Relaxed structures from a DFT study of one Cr atom on free-standing monolayer InSe with one Se vacancy in the upper face

They can include metastable forms and reference structures, such as a clean host or a free molecule. Learned potentials proposed many of the starting structures, and made any amorphous part.

A slab (CrIn32Se31, net moment 2 μB), relaxed in r2SCAN+rVV10:
64
Lattice="16.0297 0 0 -8.0149 13.8821 0 0 0 19" pbc="T T F"
Se -0.003 0.04 6.739
Se -3.925 13.825 6.719
Se 3.92 13.825 6.717
Se 2.032 3.497 6.771
Se 13.994 3.498 6.769
Se -0.002 6.923 6.846
Se -0.003 13.853 6.828
Se 6.026 3.497 6.88
Se 10 3.497 6.881
Se 4.044 6.969 6.925
Se 8.013 6.993 6.917
Se 11.982 6.969 6.925
Se -2.002 10.377 6.854
Se 1.998 10.377 6.853
Se 6.059 10.48 6.976
Se 9.967 10.479 6.976
In 2.073 1.13 7.953
In 13.95 1.132 7.951
In 6.007 1.139 8.076
In 10.018 1.139 8.076
In -0.002 4.582 8.053
In 3.99 4.623 8.122
In 12.036 4.623 8.121
In -1.993 8.082 8.147
In 1.989 8.082 8.146
In -0.002 11.543 8.121
In -3.976 11.584 8.138
In 3.972 11.584 8.137
In 8.013 4.675 8.169
In 6.03 8.16 8.22
In 9.996 8.16 8.221
In 8.013 11.74 8.308
In 2.163 0.798 10.726
In 13.864 0.8 10.725
In -0.002 4.539 10.836
In 6.054 1.149 10.86
In 9.972 1.149 10.86
In 4.024 4.584 10.918
In 12.003 4.583 10.918
In -1.988 8.036 10.93
In 1.985 8.037 10.93
In -3.96 11.535 10.934
In -0.001 11.523 10.913
In 3.957 11.536 10.933
In 8.013 4.701 10.957
In 6.051 8.226 11.007
In 9.976 8.225 11.007
In 8.015 12.359 11.093
Se 1.936 3.236 12.125
Se 14.091 3.237 12.126
Cr -0.003 1.433 12.217
Se 6.024 3.449 12.188
Se 10.002 3.448 12.187
Se -0.001 6.809 12.186
Se 4.017 6.914 12.192
Se 12.01 6.913 12.192
Se -1.98 10.341 12.212
Se 1.978 10.342 12.212
Se -6.094 10.617 12.161
Se 6.091 10.619 12.16
Se -3.868 13.85 12.212
Se -0.002 13.855 12.164
Se 3.865 13.851 12.211
Se 8.013 6.993 12.283

A slab (CrIn32Se31, net moment 2 μB), relaxed in r2SCAN+rVV10:
64
Lattice="16.0297 0 0 -8.0149 13.8821 0 0 0 19" pbc="T T F"
Se 1.977 3.585 6.716
Se 5.898 10.377 6.718
Se -7.999 13.872 6.734
Se 4.029 0.025 6.771
Se 3.964 6.966 6.828
Se 10.007 10.38 6.771
Se 8.04 0.029 6.926
Se 6.023 3.482 6.881
Se 10.044 3.455 6.916
Se 8.011 6.925 6.882
Se 12.008 6.905 6.926
Se -0.047 6.974 6.855
Se -2.04 10.433 6.852
Se 1.951 10.436 6.854
Se 12.085 0.019 6.975
Se 14.039 3.406 6.976
In 1.997 1.244 7.947
In 7.936 11.53 7.948
In 5.982 1.157 8.124
In 3.971 4.645 8.076
In 0.01 4.659 8.137
In -2.03 8.128 8.15
In 1.964 8.121 8.122
In 5.978 8.119 8.077
In 10.004 8.124 8.125
In 3.983 11.543 8.138
In -4.069 11.604 8.055
In -0.039 11.576 8.15
In 10.063 1.155 8.221
In 8.037 4.614 8.17
In 12.045 4.59 8.221
In 14.156 1.081 8.302
In 1.757 1.49 10.721
In 7.603 11.618 10.722
In -4.107 11.627 10.838
In 5.966 1.202 10.921
In -0.023 4.696 10.933
In 4.004 4.68 10.861
In 1.945 8.132 10.914
In 5.964 8.073 10.861
In 9.956 8.115 10.923
In -2.067 8.154 10.933
In -0.08 11.595 10.933
In 3.935 11.554 10.934
In 10.133 1.138 11.008
In 12.095 4.538 11.008
In 8.061 4.6 10.958
In 14.694 0.773 11.085
Se 3.748 0.073 12.127
Se 9.826 10.6 12.128
Se 7.98 0.033 12.195
Se -1.884 3.305 12.16
Se 5.981 3.504 12.188
Se 2.028 3.619 12.214
Se -0.066 7.007 12.213
Se 3.966 6.965 12.164
Se 7.971 6.95 12.188
Se 11.976 6.955 12.196
Se 5.893 10.316 12.212
Se 1.912 10.436 12.214
Se -2.141 10.49 12.185
Cr -6.8 13.181 12.209
Se 4.211 13.86 12.16
Se 10.046 3.454 12.284

A slab (CrIn32Se31, net moment 2 μB), relaxed in r2SCAN+rVV10:
64
Lattice="16.0297 0 0 -8.0149 13.8821 0 0 0 19" pbc="T T F"
Se 0.094 0.022 6.517
Se -3.913 13.863 6.539
Se 2.026 3.562 6.572
Se 8.071 0.006 6.743
Se -1.973 3.439 6.716
Se 6.046 3.486 6.68
Se 10.048 3.455 6.734
Se 8.032 6.943 6.707
Se 12.027 6.912 6.735
Se -0.004 6.95 6.681
Se 4.02 6.987 6.684
Se -6 10.389 6.656
Se -1.991 10.404 6.679
Se 2.009 10.431 6.727
Se 5.991 10.466 6.725
Se 12.092 0.007 6.79
In 2.11 1.205 7.8
In 6.007 1.155 7.931
In 4.015 4.644 7.914
In 6.029 8.138 7.929
In -4.003 11.6 7.896
In 8.063 11.659 7.88
In 14.191 1.117 8.011
In 10.074 1.154 8.02
In 0.033 4.626 7.954
In 8.037 4.625 7.984
In 12.07 4.59 8.007
In -1.995 8.1 7.973
In 1.991 8.1 7.963
In 10.033 8.109 7.983
In -0.013 11.563 7.99
In 3.992 11.582 8.04
In 1.825 1.237 10.604
In 14.924 0.921 10.715
In 5.898 1.163 10.717
In -0.009 4.606 10.748
In 4.012 4.636 10.699
In 6.014 8.032 10.711
In 1.939 8.059 10.748
In -4.099 11.617 10.684
In 7.906 11.813 10.682
In 9.978 1.17 10.806
In 12.098 4.511 10.792
In 8.039 4.619 10.772
In -2.042 8.099 10.758
In 9.994 8.13 10.77
In 3.797 11.542 10.825
In -0.098 11.557 10.775
Se 3.816 0.054 11.933
Se 7.909 0.011 12.008
Se 14.124 3.241 11.964
Se 2.037 3.497 11.992
Se 5.999 3.475 11.998
Se -0.055 6.913 12.039
Se 8.003 6.948 12.048
Se 12.001 6.898 12.011
Se 3.996 6.953 12.002
Se -2.137 10.431 12.014
Se 9.881 10.528 11.953
Se 10.03 3.473 12.085
Se 1.851 10.328 12.086
Se 5.928 10.364 12.103
Se 3.735 13.769 12.311
Cr 5.96 12.816 12.483

A slab (CrIn32Se31, net moment 2 μB), relaxed in r2SCAN+rVV10:
64
Lattice="16.0297 0 0 -8.0149 13.8821 0 0 0 19" pbc="T T F"
Se -2.001 4.149 6.472
Cr -0.449 2.262 6.568
Se -7.825 13.74 6.739
Se 0.084 7.092 7.019
Se -1.987 10.447 7.037
Se -3.947 13.863 7.034
Se 8.045 0.004 7.096
Se 1.947 3.431 7.055
Se 10.007 3.439 7.053
Se 6.006 3.467 7.059
Se 4.02 6.948 7.091
Se 8.015 6.954 7.068
Se 11.968 7.026 7.097
Se 6.006 10.424 7.123
Se 9.991 10.444 7.104
Se 2.039 10.451 7.073
Se 4.011 13.846 7.096
In 12.085 4.613 8.196
In -0.104 4.776 8.235
In 2.014 1.031 8.311
In 6.025 1.153 8.342
In 4.014 4.63 8.337
In 8.021 4.638 8.328
In -1.986 8.137 8.296
In -3.991 11.562 8.343
In 10.047 1.146 8.373
In 14.061 1.075 8.372
In 6.03 8.101 8.373
In 9.979 8.144 8.382
In 2.046 8.164 8.37
In 0.016 11.563 8.352
In 4.004 11.571 8.414
In 7.995 11.616 8.407
In 12.072 4.525 11.008
In -0.058 4.551 11.018
In 1.74 0.823 11.116
In 5.966 1.137 11.122
In 3.951 4.545 11.128
In 7.998 4.642 11.118
In -1.973 8.072 11.081
In 2.014 8.078 11.144
In -3.975 11.524 11.134
In 0.018 11.532 11.145
In 14.157 0.852 11.214
In 10.037 1.131 11.16
In 9.985 8.132 11.156
In 6.057 8.157 11.163
In 4.003 11.572 11.198
In 8.129 12.03 11.207
Se 1.892 3.268 12.243
Se 14.048 3.306 12.312
Se 10.038 3.486 12.345
Se 0.004 6.847 12.346
Se 12.04 6.865 12.283
Se 6.149 10.559 12.348
Se 5.993 3.454 12.391
Se 4.027 6.902 12.376
Se 8.014 6.935 12.444
Se -1.98 10.358 12.413
Se -6.027 10.471 12.402
Se -4.076 13.855 12.374
Se -0.026 13.866 12.393
Se 2.008 10.372 12.455
Se 3.979 13.851 12.528

A slab (CrIn32Se31, net moment 2 μB), relaxed in r2SCAN+rVV10:
64
Lattice="16.0297 0 0 -8.0149 13.8821 0 0 0 19" pbc="T T F"
Cr 6.073 12.759 6.253
Se 2.02 3.545 7.214
Se -3.936 13.861 7.215
Se 0.071 0.045 7.283
Se 6.041 3.49 7.319
Se 10.044 3.476 7.346
Se -0.008 6.946 7.328
Se 4.012 6.977 7.332
Se 8.031 6.964 7.347
Se -2.005 10.404 7.329
Se 0.032 13.869 7.331
Se 14.034 3.443 7.353
Se 12.004 6.933 7.395
Se 2.017 10.42 7.368
Se 9.998 10.437 7.355
Se 6.018 10.473 7.48
Se 4.062 13.859 7.475
In 6.016 1.153 8.566
In 2.19 1.266 8.584
In 0.029 4.62 8.588
In 4.005 4.635 8.566
In 8.034 4.641 8.614
In -2 8.101 8.625
In 1.986 8.092 8.625
In -3.999 11.6 8.59
In -0.015 11.558 8.625
In 9.972 1.195 8.656
In 12.054 4.608 8.656
In 6.02 8.04 8.658
In 10.016 8.139 8.658
In 14.146 1.194 8.762
In 3.942 11.533 8.791
In 8.107 11.66 8.764
In 1.776 1.018 11.41
In 10.042 1.137 11.449
In 5.973 1.163 11.357
In 0.007 4.549 11.379
In 12.086 4.531 11.447
In 3.991 4.591 11.357
In 8.042 4.646 11.402
In -2.029 8.083 11.406
In 1.953 8.058 11.415
In 9.966 8.206 11.448
In -0.059 11.545 11.415
In -4.069 11.614 11.382
In 14.33 0.754 11.549
In 6.004 8.133 11.451
In 7.824 12.051 11.55
In 3.928 11.525 11.574
Se 3.964 0.038 12.637
Se 14.114 3.249 12.633
Se 2.012 3.407 12.633
Se 6.02 3.477 12.63
Se 3.985 6.913 12.649
Se 11.987 6.922 12.646
Se 9.87 10.602 12.634
Se -0.037 13.878 12.649
Se 10.023 3.461 12.697
Se -0.046 6.87 12.663
Se 8.007 6.953 12.699
Se 1.889 10.346 12.743
Se -2.086 10.406 12.664
Se 5.999 10.422 12.743
Se 4 13.868 12.747

A slab (CrIn32Se31, net moment 2 μB), relaxed in r2SCAN+rVV10:
64
Lattice="16.0297 0 0 -8.0149 13.8821 0 0 0 19" pbc="T T F"
Se 5.936 10.338 6.538
Se 7.99 13.787 6.514
Se -5.943 10.343 6.576
Se 11.999 0.006 6.676
Se 10.012 3.458 6.723
Se -3.975 6.906 6.696
Se 0.011 6.928 6.745
Se 8.009 6.905 6.691
Se -1.995 10.413 6.692
Se 1.986 10.407 6.689
Se -4.049 13.874 6.721
Se 7.988 0.015 6.752
Se 1.976 3.405 6.808
Se -1.945 3.462 6.758
Se 5.98 3.458 6.755
Se 3.978 6.886 6.765
In 7.997 11.445 7.794
In 14.092 1.061 7.889
In 6.008 8.106 7.94
In 10.028 8.083 7.924
In 4.029 11.548 7.907
In 1.885 1.025 8.016
In 5.952 1.136 8.021
In 10.02 1.144 8.001
In 3.973 4.579 8.048
In 8.001 4.613 8
In 12.043 4.596 7.951
In -2.001 8.111 7.977
In 2.001 8.118 8.007
In -4.029 11.543 7.958
In -0.004 11.562 7.986
In 0.028 4.639 8.063
In 8.163 11.693 10.594
In 1.338 0.51 10.719
In 14.293 1.121 10.691
In 11.957 4.671 10.732
In 10.019 8.095 10.711
In 6.07 8.202 10.726
In 4.09 11.627 10.696
In 5.864 1.158 10.805
In 10.057 1.172 10.787
In 7.991 4.616 10.788
In 4.026 4.658 10.835
In 0.095 4.839 10.847
In -2.015 8.186 10.761
In 2.038 8.198 10.793
In -4.029 11.596 10.752
In 0.016 11.609 10.771
Se 6.153 10.56 11.939
Se 3.745 0.038 11.969
Se 7.983 0.048 12.022
Se 12.191 0.065 11.965
Se -3.996 6.957 12.023
Se 4.07 7.04 12.019
Se 8.02 6.957 12.01
Se 10.013 10.382 11.991
Se -2.01 10.488 12.049
Se 2.082 10.527 12.03
Se -1.997 3.547 12.091
Se 6.004 3.464 12.101
Se 10.027 3.486 12.069
Se -0.008 7.133 12.103
Se 2.041 3.828 12.383
Cr 0.135 2.329 12.486

A slab (CrIn32Se31, net moment 2 μB), relaxed in r2SCAN+rVV10:
64
Lattice="16.0297 0 0 -8.0149 13.8821 0 0 0 19" pbc="T T F"
Se 5.877 10.301 6.677
Se 7.915 13.754 6.692
Se 10.06 10.329 6.768
Se -4.01 13.807 6.819
Se 11.991 0.01 6.881
Se 5.955 3.447 6.936
Se 9.994 3.448 6.904
Se -1.999 3.462 6.903
Se 0 6.919 6.928
Se 3.945 6.886 6.929
Se 7.98 6.89 6.885
Se 12.042 6.887 6.894
Se -2.002 10.379 6.865
Se 1.962 10.401 6.884
Se 7.959 0.016 6.953
Se 1.952 3.345 7.268
In 7.923 11.396 7.935
In 5.979 8.101 8.121
In 10.012 8.061 8.109
In -4.026 11.505 8.136
In 4.014 11.547 8.091
In 1.898 0.66 8.204
In 5.908 1.123 8.209
In 10.005 1.138 8.197
In 14.062 1.099 8.152
In 7.992 4.59 8.185
In 12.007 4.581 8.179
In -2.019 8.096 8.175
In 1.979 8.112 8.199
In -0.032 11.556 8.173
In -0.158 4.689 8.301
In 4.073 4.658 8.294
Cr 1.924 3.051 9.793
In 8.182 11.626 10.715
In 10.022 8.06 10.891
In 6.069 8.228 10.913
In -4.041 11.593 10.937
In 4.104 11.647 10.877
In 1.241 0.476 10.988
In 5.792 1.162 11
In 10.06 1.174 10.982
In 14.385 1.238 10.967
In 7.983 4.598 10.972
In 12.013 4.612 10.968
In -2.023 8.176 10.965
In 2.015 8.208 10.983
In -0.009 11.617 10.953
In -0.1 4.801 11.137
In 4.051 4.764 11.123
Se 12.221 0.083 12.125
Se 6.162 10.579 12.132
Se 3.691 0.016 12.179
Se 7.943 0.061 12.184
Se 1.97 3.512 12.217
Se -4.003 6.946 12.209
Se 8.001 6.947 12.182
Se 10.005 10.358 12.16
Se -2.02 10.483 12.239
Se 2.071 10.546 12.197
Se 5.99 3.464 12.307
Se 10.004 3.483 12.259
Se 13.993 3.5 12.323
Se -0.001 7.121 12.32
Se 4.059 7.119 12.264

A slab (CrIn32Se31), relaxed in r2SCAN+rVV10:
64
Lattice="16.0297 0 0 -8.0149 13.8821 0 0 0 19" pbc="T T F"
Se -2.035 3.578 6.639
Se 2.031 3.578 6.639
Se -3.948 13.791 6.715
Se 3.944 13.791 6.713
Se 6.007 3.434 6.823
Se 10.019 3.434 6.823
Se -0.002 6.945 6.825
Se 4.034 6.965 6.808
Se 11.992 6.966 6.809
Se -0.002 13.825 6.765
Se 8.014 6.936 6.877
Se -2.036 10.394 6.864
Se 2.031 10.394 6.863
Se 6.044 10.403 6.886
Se 9.981 10.403 6.886
Se -0.002 0.092 7.426
In 2.299 1.356 8.007
In 13.727 1.356 8.007
In -0.001 4.586 8.007
In 6.025 1.089 8.053
In 10.001 1.089 8.052
In 4.003 4.649 8.054
In 8.013 4.595 8.094
In 12.023 4.649 8.054
In -2.018 8.073 8.109
In 2.015 8.073 8.108
In -0.002 11.539 8.099
In 6.004 8.083 8.161
In 10.022 8.083 8.162
In -4.042 11.557 8.155
In 4.037 11.558 8.154
In 8.012 11.356 8.366
In 8.013 13.529 10.299
In 6.042 1.079 10.847
In 9.984 1.079 10.846
In 2.322 1.176 10.798
In 13.704 1.176 10.798
In -0.002 4.508 10.808
In 3.988 4.581 10.848
In 12.038 4.582 10.848
In 8.013 4.584 10.87
In -2.01 8.032 10.89
In 2.007 8.032 10.889
In -0.002 11.508 10.881
In 5.995 8.066 10.957
In 10.031 8.067 10.958
In -4.071 11.496 10.955
In 4.067 11.497 10.954
Cr 8.014 10.977 11.19
Se 1.994 3.396 12.15
Se 5.996 3.405 12.103
Se 10.03 3.404 12.103
Se 14.032 3.397 12.149
Se -0.001 6.818 12.103
Se 3.987 6.852 12.178
Se 8.013 6.868 12.183
Se 12.039 6.852 12.179
Se -1.992 10.345 12.155
Se 1.989 10.345 12.155
Se -3.918 13.821 12.236
Se -0.002 13.821 12.164
Se 3.914 13.821 12.236
Se -5.938 10.293 12.361
Se 5.935 10.294 12.357

A slab (CrIn32Se31, net moment 2 μB), relaxed in r2SCAN+rVV10:
64
Lattice="16.0297 0 0 -8.0149 13.8821 0 0 0 19" pbc="T T F"
Se -5.947 10.344 6.539
Se 8.041 13.794 6.517
Se 5.942 10.351 6.574
Se 4.031 0.007 6.66
Se 8.041 0.016 6.739
Se 1.945 3.466 6.731
Se 6.016 3.46 6.711
Se 10.045 3.458 6.738
Se -0.015 6.931 6.731
Se 3.973 6.912 6.688
Se 8.018 6.909 6.683
Se 12.045 6.894 6.747
Se -1.991 10.41 6.682
Se 1.993 10.415 6.684
Se 4.048 13.876 6.717
Se 14.053 3.412 6.793
In 8.026 11.455 7.8
In 1.946 1.073 7.883
In 3.982 4.597 7.933
In 6 8.088 7.917
In 10.018 8.108 7.933
In -4.033 11.553 7.9
In 14.142 1.038 8.011
In 6.008 1.144 7.987
In 10.074 1.139 8.01
In -0.022 4.639 8.044
In 8.028 4.615 7.987
In 12.052 4.585 8.024
In -2.006 8.117 7.994
In 1.995 8.113 7.967
In 4.024 11.545 7.955
In 0.002 11.565 7.977
In 7.856 11.689 10.604
In 14.679 0.503 10.715
In 1.736 1.132 10.685
In 4.065 4.664 10.715
In 6.005 8.094 10.702
In 9.956 8.198 10.72
In -4.096 11.629 10.687
In 4.021 11.593 10.75
In 5.97 1.167 10.774
In 10.157 1.156 10.795
In 8.034 4.616 10.775
In 11.99 4.662 10.81
In -0.085 4.83 10.829
In -2.043 8.194 10.779
In 2.005 8.18 10.752
In -0.021 11.607 10.761
Se 9.875 10.556 11.935
Se 8.041 0.046 12.014
Se 12.271 0.036 11.965
Se 3.837 0.066 11.956
Se 3.991 6.951 12.007
Se 8.004 6.955 12.001
Se 11.958 7.033 12.011
Se 6.005 10.375 11.993
Se -2.087 10.523 12.017
Se 2.001 10.48 12.041
Se 5.998 3.483 12.052
Se 10.022 3.465 12.089
Se 2.001 3.568 12.104
Se -0.003 7.122 12.09
Se -2.044 3.777 12.321
Cr -0.111 2.321 12.483

A slab (CrIn32Se31, net moment 2 μB), relaxed in r2SCAN+rVV10:
64
Lattice="16.0297 0 0 -8.0149 13.8821 0 0 0 19" pbc="T T F"
Se -5.85 10.306 6.676
Se -7.888 13.759 6.691
Se 5.994 10.335 6.77
Se 4.038 13.814 6.826
Se 4.065 0.016 6.882
Se 2.025 3.469 6.904
Se 6.062 3.454 6.906
Se 10.101 3.452 6.939
Se -3.919 6.891 6.931
Se 0.026 6.926 6.931
Se 4.013 6.893 6.897
Se 8.075 6.895 6.887
Se -1.936 10.407 6.886
Se 2.027 10.385 6.869
Se 8.097 0.022 6.957
Se -1.924 3.35 7.274
In 8.134 11.401 7.934
In 6.043 8.067 8.111
In 10.076 8.107 8.122
In 4.051 11.51 8.141
In -3.988 11.554 8.091
In 14.161 0.665 8.207
In 1.994 1.106 8.151
In 6.051 1.145 8.199
In 10.148 1.129 8.215
In 4.049 4.587 8.181
In 8.064 4.596 8.188
In -1.954 8.119 8.202
In 2.044 8.102 8.178
In 0.058 11.562 8.176
In 0.186 4.696 8.303
In 11.983 4.664 8.297
Cr 14.133 3.056 9.798
In 7.873 11.63 10.713
In 6.032 8.066 10.893
In 9.985 8.234 10.914
In 4.066 11.601 10.942
In -4.08 11.654 10.877
In 14.814 0.478 10.99
In 1.668 1.246 10.965
In 5.994 1.181 10.984
In 10.263 1.168 11.006
In 4.042 4.618 10.969
In 8.072 4.604 10.975
In -1.991 8.215 10.985
In 2.047 8.182 10.968
In 0.034 11.624 10.956
In 0.125 4.809 11.139
In 12.004 4.77 11.124
Se 3.832 0.089 12.124
Se 9.892 10.586 12.132
Se 12.365 0.023 12.186
Se 8.11 0.067 12.187
Se -1.945 3.521 12.22
Se 4.028 6.952 12.211
Se 8.054 6.954 12.184
Se 6.05 10.364 12.161
Se 2.045 10.489 12.243
Se -2.047 10.553 12.198
Se 2.062 3.506 12.324
Se 6.05 3.49 12.262
Se 10.065 3.471 12.311
Se -4.034 7.126 12.266
Se 0.025 7.128 12.323

A slab (CrIn32Se31), relaxed in r2SCAN+rVV10:
64
Lattice="16.0297 0 0 -8.0149 13.8821 0 0 0 19" pbc="T T F"
Se 0.011 0.045 6.769
Se 4.067 0.029 6.827
Se 11.984 0.03 6.829
Se -2.009 3.563 6.824
Se 2.029 3.561 6.826
Se -5.967 10.417 6.828
Se 5.984 10.416 6.826
Se 8.025 0.045 6.882
Se 6.023 3.514 6.882
Se 10.027 3.514 6.881
Se -4 6.984 6.882
Se 0.01 6.975 6.88
Se 4.02 6.983 6.883
Se 8.025 6.981 6.885
Se -2.001 10.459 6.884
Se 2.02 10.459 6.883
In 2.078 1.236 8.048
In 13.974 1.239 8.047
In 8.022 11.539 8.046
In -1.99 8.142 8.15
In 6.026 1.2 8.157
In 10.024 1.201 8.157
In 0.01 4.653 8.154
In 4.02 4.675 8.157
In 8.025 4.668 8.159
In 12.029 4.675 8.156
In 2.01 8.142 8.15
In 6.019 8.136 8.159
In 10.03 8.136 8.159
In -4.014 11.619 8.157
In 0.01 11.609 8.152
In 4.032 11.619 8.158
Cr 0.011 0.041 9.443
In 5.995 1.204 10.944
In 10.053 1.205 10.944
In 0.01 4.63 10.947
In 4.009 4.643 10.944
In 12.042 4.641 10.943
In 8.025 4.669 10.944
In -1.992 8.14 10.933
In 2.012 8.14 10.933
In 6.04 8.161 10.947
In 10.01 8.159 10.946
In 0.01 11.61 10.935
In -4.029 11.627 10.95
In 4.049 11.626 10.95
In 1.789 1.068 11.099
In 14.259 1.065 11.098
In 8.027 11.872 11.101
Se 8.024 0.05 12.196
Se 3.988 0.054 12.228
Se 12.059 0.053 12.227
Se -1.99 3.478 12.226
Se 2.01 3.481 12.228
Se 6.022 3.513 12.222
Se 10.028 3.513 12.222
Se -4.003 6.978 12.193
Se 0.009 6.968 12.197
Se 4.024 6.98 12.193
Se 8.024 6.981 12.224
Se -6.026 10.471 12.231
Se -2.005 10.46 12.199
Se 2.025 10.459 12.2
Se 6.048 10.474 12.231
